Relaxed surfaces of GaVO4 (Cmcm)

Miller indices refer to the conventional cell with roughly a = 5.6 Å, b = 8.2 Å, c = 6.0 Å. A slab's termination, or an adsorbate's site, needn't be the most stable one. Unless it was free, the lattice is the bulk crystal's, which may come from another functional.

A (100) slab with H added as an adsorbate (6 Ga, 1 H, 24 O and 6 V atoms, net moment 1 μB), relaxed in r2SCAN+U with the first 10 atoms held:
37
Lattice="6.0174 0 0 0 8.1964 0 0 0 23.1057" pbc="T T F"
O 1.503 3.82 6.235
O 4.509 4.378 6.236
O 0.132 1.692 7.17
O 2.861 1.687 7.162
O 3.145 6.508 7.162
O 5.875 6.509 7.169
V 1.499 2.794 7.417
V 4.51 5.405 7.417
Ga 3.003 0 7.727
Ga 6.012 0.002 7.727
O 4.511 0.09 8.844
O 1.499 8.027 8.871
O 1.485 3.863 8.997
O 4.487 4.336 8.984
Ga 5.98 4.047 10.212
V 4.509 1.325 10.264
O 3.042 2.134 10.327
Ga 2.996 4.045 10.261
O 0.175 6.008 10.31
O 2.832 6.03 10.327
V 1.496 6.961 10.286
O 5.973 2.157 10.416
O 4.545 4.391 11.613
O 4.47 0.057 11.701
O 1.616 3.832 11.775
O 1.462 8.035 11.754
Ga 3.006 8.074 12.81
Ga 5.936 8.085 12.77
V 1.604 2.805 13.206
V 4.537 5.317 13.183
O 0.067 1.638 13.482
O 2.813 1.552 13.506
O 3.162 6.398 13.459
O 5.88 6.437 13.476
H 5.294 2.089 13.839
O 4.577 4.173 14.291
O 1.583 3.756 14.445

A (100) slab with H added as an adsorbate (6 Ga, 1 H, 24 O and 6 V atoms, net moment 1 μB), relaxed in r2SCAN+U with the first 10 atoms held:
37
Lattice="6.0174 0 0 0 8.1964 0 0 0 23.1057" pbc="T T F"
O 1.503 3.82 6.235
O 4.509 4.378 6.236
O 0.132 1.692 7.17
O 2.861 1.687 7.162
O 3.145 6.508 7.162
O 5.875 6.509 7.169
V 1.499 2.794 7.417
V 4.51 5.405 7.417
Ga 3.003 0 7.727
Ga 6.012 0.002 7.727
O 1.5 8.095 8.832
O 4.507 0.155 8.862
O 1.504 3.834 9.047
O 4.514 4.305 8.953
Ga 5.978 4.098 10.247
V 1.515 6.799 10.197
V 4.5 1.208 10.286
O 3.162 2.14 10.305
O 5.841 2.136 10.305
Ga 3.055 4.099 10.251
O 0.05 5.992 10.368
O 2.976 5.989 10.378
O 1.529 8.056 11.632
O 4.492 0.104 11.709
O 4.516 4.257 11.673
O 1.502 3.631 11.807
Ga 0.034 8.063 12.686
Ga 2.975 8.052 12.766
V 1.487 2.645 13.238
V 4.544 5.314 13.167
O 0.146 1.586 13.333
O 2.818 1.569 13.435
O 5.908 6.41 13.363
O 3.182 6.402 13.451
O 4.666 4.318 14.403
O 1.39 3.68 14.625
H 0.505 4.059 14.809

A (100) slab with H added as an adsorbate (6 Ga, 1 H, 24 O and 6 V atoms, net moment 1 μB), relaxed in r2SCAN+U with the first 10 atoms held:
37
Lattice="6.0174 0 0 0 8.1964 0 0 0 23.1057" pbc="T T F"
O 1.503 3.82 6.235
O 4.509 4.378 6.236
O 0.132 1.692 7.17
O 2.861 1.687 7.162
O 3.145 6.508 7.162
O 5.875 6.509 7.169
V 1.499 2.794 7.417
V 4.51 5.405 7.417
Ga 3.003 0 7.727
Ga 6.012 0.002 7.727
O 4.506 0.139 8.872
O 1.499 8.073 8.871
O 1.499 3.812 8.989
O 4.51 4.384 9
V 4.5 1.203 10.307
O 3.161 2.135 10.32
O 5.841 2.129 10.325
Ga 0.002 4.104 10.307
Ga 2.992 4.105 10.306
O 0.159 6.079 10.295
O 2.846 6.075 10.29
V 1.504 7.002 10.298
O 1.49 3.845 11.612
O 4.5 4.401 11.628
O 4.495 0.125 11.731
O 1.515 8.063 11.732
Ga 6.015 0.019 12.854
Ga 3.004 8.195 12.897
V 1.512 2.811 13.21
V 4.528 5.414 13.181
O 5.891 6.507 13.389
O 0.155 1.667 13.476
O 2.841 1.652 13.518
O 3.166 6.5 13.458
O 4.621 4.385 14.382
O 1.442 3.985 14.514
H 0.542 4.213 14.814

A (100) slab with H added as an adsorbate (6 Ga, 1 H, 24 O and 6 V atoms, net moment 1 μB), relaxed in r2SCAN+U with the first 10 atoms held:
37
Lattice="6.0174 0 0 0 8.1964 0 0 0 23.1057" pbc="T T F"
O 1.503 3.82 6.235
O 4.509 4.378 6.236
O 0.132 1.692 7.17
O 2.861 1.687 7.162
O 3.145 6.508 7.162
O 5.875 6.509 7.169
V 1.499 2.794 7.417
V 4.51 5.405 7.417
Ga 3.003 0 7.727
Ga 6.012 0.002 7.727
O 1.499 8.068 8.834
O 4.509 0.134 8.885
O 4.501 4.329 8.951
O 1.497 3.778 9.055
Ga 5.959 4.101 10.235
V 4.51 1.185 10.325
O 3.172 2.116 10.309
O 5.843 2.124 10.317
Ga 3.046 4.093 10.257
V 1.507 6.941 10.272
O 0.157 5.921 10.492
O 2.854 5.922 10.489
O 4.518 4.22 11.649
O 4.51 0.101 11.768
O 1.504 8.067 11.75
O 1.534 3.534 11.877
Ga 0.014 8.077 12.841
Ga 2.993 8.05 12.843
V 4.524 5.291 13.157
V 1.519 2.641 13.326
O 2.845 1.543 13.531
O 0.168 1.574 13.514
O 3.142 6.378 13.484
O 5.878 6.408 13.485
O 4.525 4.263 14.344
H 1.592 4.747 14.441
O 1.527 3.794 14.625

A (100) slab with H added as an adsorbate (6 Ga, 1 H, 24 O and 6 V atoms, net moment 1 μB), relaxed in r2SCAN+U with the first 10 atoms held:
37
Lattice="6.0174 0 0 0 8.1964 0 0 0 23.1057" pbc="T T F"
O 1.503 3.82 6.235
O 4.509 4.378 6.236
O 0.132 1.692 7.17
O 2.861 1.687 7.162
O 3.145 6.508 7.162
O 5.875 6.509 7.169
V 1.499 2.794 7.417
V 4.51 5.405 7.417
Ga 3.003 0 7.727
Ga 6.012 0.002 7.727
O 1.5 8.091 8.836
O 4.508 0.151 8.87
O 4.501 4.299 8.94
O 1.497 3.821 9.055
Ga 3.054 4.096 10.243
Ga 5.953 4.1 10.221
V 1.502 6.812 10.22
V 4.51 1.198 10.303
O 3.173 2.131 10.307
O 5.845 2.136 10.314
O 0.046 5.986 10.37
O 2.958 5.985 10.378
O 4.52 4.25 11.643
O 4.511 0.103 11.735
O 1.505 8.058 11.663
O 1.531 3.602 11.837
Ga 0.034 8.082 12.767
Ga 2.974 8.056 12.769
V 4.524 5.308 13.154
V 1.519 2.66 13.267
O 0.175 1.588 13.44
O 3.133 6.387 13.433
O 5.889 6.415 13.432
O 2.841 1.561 13.451
O 4.524 4.291 14.354
H 1.591 4.736 14.429
O 1.526 3.78 14.594

A (100) slab with H added as an adsorbate (6 Ga, 1 H, 24 O and 6 V atoms, net moment 1 μB), relaxed in r2SCAN+U with the first 10 atoms held:
37
Lattice="6.0174 0 0 0 8.1964 0 0 0 23.1057" pbc="T T F"
O 1.503 3.82 6.235
O 4.509 4.378 6.236
O 0.132 1.692 7.17
O 2.861 1.687 7.162
O 3.145 6.508 7.162
O 5.875 6.509 7.169
V 1.499 2.794 7.417
V 4.51 5.405 7.417
Ga 3.003 0 7.727
Ga 6.012 0.002 7.727
O 4.507 0.143 8.881
O 1.498 8.086 8.881
O 1.505 3.808 8.977
O 4.515 4.383 8.998
V 4.502 1.184 10.335
O 3.172 2.128 10.342
Ga 0.037 4.095 10.309
Ga 3 4.12 10.283
O 0.161 6.088 10.279
O 2.843 6.107 10.284
V 1.494 7.023 10.314
O 5.842 2.117 10.359
O 1.534 3.903 11.582
O 4.533 4.394 11.597
O 4.479 0.103 11.769
O 1.459 8.064 11.787
Ga 5.976 8.138 12.895
Ga 2.968 8.107 12.951
V 4.514 5.328 13.179
V 1.687 2.943 13.286
O 3.112 6.366 13.368
O 0.103 1.652 13.534
O 5.834 6.467 13.515
O 2.89 1.536 13.618
H 5.295 2.073 13.837
O 4.433 4.193 14.282
O 1.4 3.882 14.509

A (100) slab with H added as an adsorbate (6 Ga, 1 H, 24 O and 6 V atoms, net moment 1 μB), relaxed in r2SCAN+U with the first 10 atoms held:
37
Lattice="6.0174 0 0 0 8.1964 0 0 0 23.1057" pbc="T T F"
O 1.503 3.82 6.235
O 4.509 4.378 6.236
O 0.132 1.692 7.17
O 2.861 1.687 7.162
O 3.145 6.508 7.162
O 5.875 6.509 7.169
V 1.499 2.794 7.417
V 4.51 5.405 7.417
Ga 3.003 0 7.727
Ga 6.012 0.002 7.727
O 1.503 8.097 8.842
O 4.517 0.147 8.87
O 4.436 4.296 8.933
O 1.471 3.816 9.057
Ga 5.904 4.125 10.129
V 1.52 6.825 10.232
V 4.538 1.181 10.313
O 3.195 2.097 10.282
Ga 2.996 4.072 10.328
O 0.05 6.01 10.321
O 5.86 2.146 10.357
O 2.964 5.986 10.389
O 4.601 4.243 11.617
O 1.514 8.053 11.718
O 4.515 0.086 11.753
O 1.78 3.63 11.863
Ga 2.995 7.945 12.817
Ga 0.022 7.991 12.767
V 4.601 5.204 13.169
V 1.711 2.661 13.311
O 3.22 6.272 13.43
O 5.931 6.341 13.446
O 0.138 1.523 13.53
O 2.901 1.387 13.619
H 5.366 1.964 13.899
O 4.649 4.084 14.298
O 1.676 3.629 14.54

A (100) slab with H added as an adsorbate (6 Ga, 1 H, 24 O and 6 V atoms, net moment 1 μB), relaxed in r2SCAN+U with the first 10 atoms held:
37
Lattice="6.0174 0 0 0 8.1964 0 0 0 23.1057" pbc="T T F"
O 1.503 3.82 6.235
O 4.509 4.378 6.236
O 0.132 1.692 7.17
O 2.861 1.687 7.162
O 3.145 6.508 7.162
O 5.875 6.509 7.169
V 1.499 2.794 7.417
V 4.51 5.405 7.417
Ga 3.003 0 7.727
Ga 6.012 0.002 7.727
O 1.502 8.086 8.835
O 4.514 0.146 8.869
O 4.447 4.289 8.927
O 1.481 3.815 9.067
Ga 5.903 4.115 10.144
V 1.521 6.799 10.214
V 4.539 1.186 10.309
O 3.191 2.101 10.294
O 5.862 2.144 10.323
Ga 3.023 4.059 10.309
O 0.047 5.994 10.33
O 2.961 5.954 10.409
O 4.585 4.235 11.627
O 4.553 0.09 11.739
O 1.553 8.037 11.664
O 1.713 3.559 11.905
Ga 3.021 7.99 12.772
Ga 0.081 8.09 12.771
V 4.602 5.28 13.148
V 1.632 2.616 13.321
O 0.247 1.585 13.445
O 3.189 6.324 13.434
O 5.94 6.415 13.421
O 2.911 1.469 13.517
O 4.623 4.255 14.34
H 1.758 4.674 14.503
O 1.637 3.723 14.66

A (100) slab with H added as an adsorbate (6 Ga, 1 H, 24 O and 6 V atoms, net moment 1 μB), relaxed in r2SCAN+U with the first 10 atoms held:
37
Lattice="6.0174 0 0 0 8.1964 0 0 0 23.1057" pbc="T T F"
O 1.503 3.82 6.235
O 4.509 4.378 6.236
O 0.132 1.692 7.17
O 2.861 1.687 7.162
O 3.145 6.508 7.162
O 5.875 6.509 7.169
V 1.499 2.794 7.417
V 4.51 5.405 7.417
Ga 3.003 0 7.727
Ga 6.012 0.002 7.727
O 4.508 0.138 8.872
O 1.499 8.073 8.871
O 1.5 3.811 8.99
O 4.508 4.384 9.001
V 4.513 1.202 10.307
O 3.171 2.129 10.322
O 5.851 2.133 10.321
Ga 0.004 4.105 10.306
Ga 2.995 4.102 10.308
O 0.15 6.078 10.292
O 2.838 6.077 10.296
V 1.493 7.002 10.299
O 1.5 3.842 11.613
O 4.509 4.401 11.628
O 4.515 0.126 11.732
O 1.482 8.064 11.733
Ga 2.996 0.021 12.858
Ga 6.008 8.193 12.896
V 1.476 2.811 13.211
V 4.488 5.415 13.18
O 3.127 6.511 13.395
O 0.147 1.65 13.518
O 2.835 1.67 13.479
O 5.853 6.497 13.454
O 4.386 4.388 14.381
O 1.505 3.992 14.509
H 2.392 4.244 14.821

A (100) slab (6 Ga, 24 O and 6 V atoms), relaxed in r2SCAN+U with the first 10 atoms held:
36
Lattice="6.0174 0 0 0 8.1964 0 0 0 23.1057" pbc="T T F"
O 1.503 3.82 6.235
O 4.509 4.378 6.236
O 0.132 1.692 7.17
O 2.861 1.687 7.162
O 3.145 6.508 7.162
O 5.875 6.509 7.169
V 1.499 2.794 7.417
V 4.51 5.405 7.417
Ga 3.003 0 7.727
Ga 6.012 0.002 7.727
O 4.507 0.134 8.87
O 1.499 8.068 8.872
O 1.503 3.815 8.996
O 4.512 4.386 8.992
V 4.51 1.201 10.303
O 3.171 2.13 10.303
O 5.854 2.127 10.303
Ga 0.001 4.097 10.304
Ga 3.01 4.104 10.302
O 0.164 6.071 10.305
O 2.848 6.077 10.305
V 1.502 7.001 10.304
O 1.506 3.816 11.62
O 4.514 4.386 11.611
O 4.512 0.134 11.734
O 1.502 8.071 11.734
Ga 3.007 0.001 12.879
Ga 6.016 0.007 12.881
V 1.509 2.797 13.195
V 4.515 5.407 13.187
O 0.141 1.693 13.443
O 2.87 1.687 13.445
O 3.148 6.508 13.436
O 5.878 6.512 13.435
O 1.519 3.82 14.38
O 4.517 4.38 14.367
